Relaxed structures: BaLaZn4

In BaLaZn4, every Zn atom was replaced by Cu or Ga. Each began in the structure of BaLaZn4, and the atoms and the lattice relaxed within its symmetry.

BaLaZn4 (P6/mmm), relaxed in SG4 (VASP):
{"group": "P6/mmm", "cell": {"a": 4.679, "c": 7.706}, "sites": [["Ba", "1a", 0, 0, 0], ["La", "1b", 0, 0, 0.5], ["Zn", "4h", "1/3", "2/3", 0.305]]}

BaLaZn4 (P6/mmm), relaxed in rev-vdW-DF2 (VASP):
{"group": "P6/mmm", "cell": {"a": 4.709, "c": 7.813}, "sites": [["Ba", "1a", 0, 0, 0], ["La", "1b", 0, 0, 0.5], ["Zn", "4h", "1/3", "2/3", 0.2978]]}

BaLaZn4 (P6/mmm), relaxed in HSE12s (our DFT code):
{"group": "P6/mmm", "cell": {"a": 4.794, "c": 8.051}, "sites": [["Ba", "1a", 0, 0, 0], ["La", "1b", 0, 0, 0.5], ["Zn", "4h", "1/3", "2/3", 0.3047]]}

BaLaZn4 (P6/mmm), relaxed in AM05 (SIESTA):
{"group": "P6/mmm", "cell": {"a": 4.671, "c": 7.612}, "sites": [["Ba", "1a", 0, 0, 0], ["La", "1b", 0, 0, 0.5], ["Zn", "4h", "1/3", "2/3", 0.308]]}

BaLaCu4 (P6/mmm), relaxed in PBEsol (our DFT code):
{"group": "P6/mmm", "cell": {"a": 4.32, "c": 8.026}, "sites": [["Ba", "1a", 0, 0, 0], ["Cu", "4h", "1/3", "2/3", 0.2831], ["La", "1b", 0, 0, 0.5]]}

BaLaCu4 (P6/mmm), relaxed in SG4 (VASP):
{"group": "P6/mmm", "cell": {"a": 4.338, "c": 7.991}, "sites": [["Ba", "1a", 0, 0, 0], ["Cu", "4h", "1/3", "2/3", 0.2846], ["La", "1b", 0, 0, 0.5]]}

BaLaCu4 (P6/mmm), relaxed in rev-vdW-DF2 (VASP):
{"group": "P6/mmm", "cell": {"a": 4.373, "c": 8.112}, "sites": [["Ba", "1a", 0, 0, 0], ["Cu", "4h", "1/3", "2/3", 0.2814], ["La", "1b", 0, 0, 0.5]]}

BaLaCu4 (P6/mmm), relaxed in HSE06 (our DFT code):
{"group": "P6/mmm", "cell": {"a": 4.461, "c": 8.158}, "sites": [["Ba", "1a", 0, 0, 0], ["Cu", "4h", "1/3", "2/3", 0.2852], ["La", "1b", 0, 0, 0.5]]}

BaLaCu4 (P6/mmm), relaxed in HSE12s (our DFT code):
{"group": "P6/mmm", "cell": {"a": 4.494, "c": 8.186}, "sites": [["Ba", "1a", 0, 0, 0], ["Cu", "4h", "1/3", "2/3", 0.2848], ["La", "1b", 0, 0, 0.5]]}

BaLaCu4 (P6/mmm), relaxed in AM05 (SIESTA):
{"group": "P6/mmm", "cell": {"a": 4.342, "c": 8.01}, "sites": [["Ba", "1a", 0, 0, 0], ["Cu", "4h", "1/3", "2/3", 0.2853], ["La", "1b", 0, 0, 0.5]]}

BaLaGa4 (P6/mmm), relaxed in PBEsol (our DFT code):
{"group": "P6/mmm", "cell": {"a": 4.336, "c": 9.342}, "sites": [["Ba", "1a", 0, 0, 0], ["Ga", "4h", "1/3", "2/3", 0.2763], ["La", "1b", 0, 0, 0.5]]}

BaLaGa4 (P6/mmm), relaxed in rev-vdW-DF2 (VASP):
{"group": "P6/mmm", "cell": {"a": 4.369, "c": 9.426}, "sites": [["Ba", "1a", 0, 0, 0], ["Ga", "4h", "1/3", "2/3", 0.2747], ["La", "1b", 0, 0, 0.5]]}

BaLaGa4 (P6/mmm), relaxed in HSE06 (our DFT code):
{"group": "P6/mmm", "cell": {"a": 4.378, "c": 9.574}, "sites": [["Ba", "1a", 0, 0, 0], ["Ga", "4h", "1/3", "2/3", 0.2757], ["La", "1b", 0, 0, 0.5]]}

BaLaGa4 (P6/mmm), relaxed in HSE12s (our DFT code):
{"group": "P6/mmm", "cell": {"a": 4.384, "c": 9.597}, "sites": [["Ba", "1a", 0, 0, 0], ["Ga", "4h", "1/3", "2/3", 0.2752], ["La", "1b", 0, 0, 0.5]]}

BaLaCu4 (P6/mmm), held on the lattice of BaLaZn4, relaxed in r2SCAN (our DFT code):
{"group": "P6/mmm", "cell": {"a": 4.717, "c": 7.91}, "sites": [["Ba", "1a", 0, 0, 0], ["Cu", "4h", "1/3", "2/3", 0.3168], ["La", "1b", 0, 0, 0.5]]}

BaLaCu4 (P6/mmm), held on the lattice of BaLaZn4, relaxed in PBEsol (our DFT code):
{"group": "P6/mmm", "cell": {"a": 4.665, "c": 7.709}, "sites": [["Ba", "1a", 0, 0, 0], ["Cu", "4h", "1/3", "2/3", 0.3163], ["La", "1b", 0, 0, 0.5]]}

BaLaCu4 (P6/mmm), held on the lattice of BaLaZn4, relaxed in rev-vdW-DF2 (VASP):
{"group": "P6/mmm", "cell": {"a": 4.709, "c": 7.812}, "sites": [["Ba", "1a", 0, 0, 0], ["Cu", "4h", "1/3", "2/3", 0.3071], ["La", "1b", 0, 0, 0.5]]}

BaLaCu4 (P6/mmm), held on the lattice of BaLaZn4, relaxed in HSE06 (our DFT code):
{"group": "P6/mmm", "cell": {"a": 4.774, "c": 7.999}, "sites": [["Ba", "1a", 0, 0, 0], ["Cu", "4h", "1/3", "2/3", 0.3126], ["La", "1b", 0, 0, 0.5]]}

BaLaCu4 (P6/mmm), held on the lattice of BaLaZn4, relaxed in HSE12s (our DFT code):
{"group": "P6/mmm", "cell": {"a": 4.795, "c": 8.049}, "sites": [["Ba", "1a", 0, 0, 0], ["Cu", "4h", "1/3", "2/3", 0.3106], ["La", "1b", 0, 0, 0.5]]}
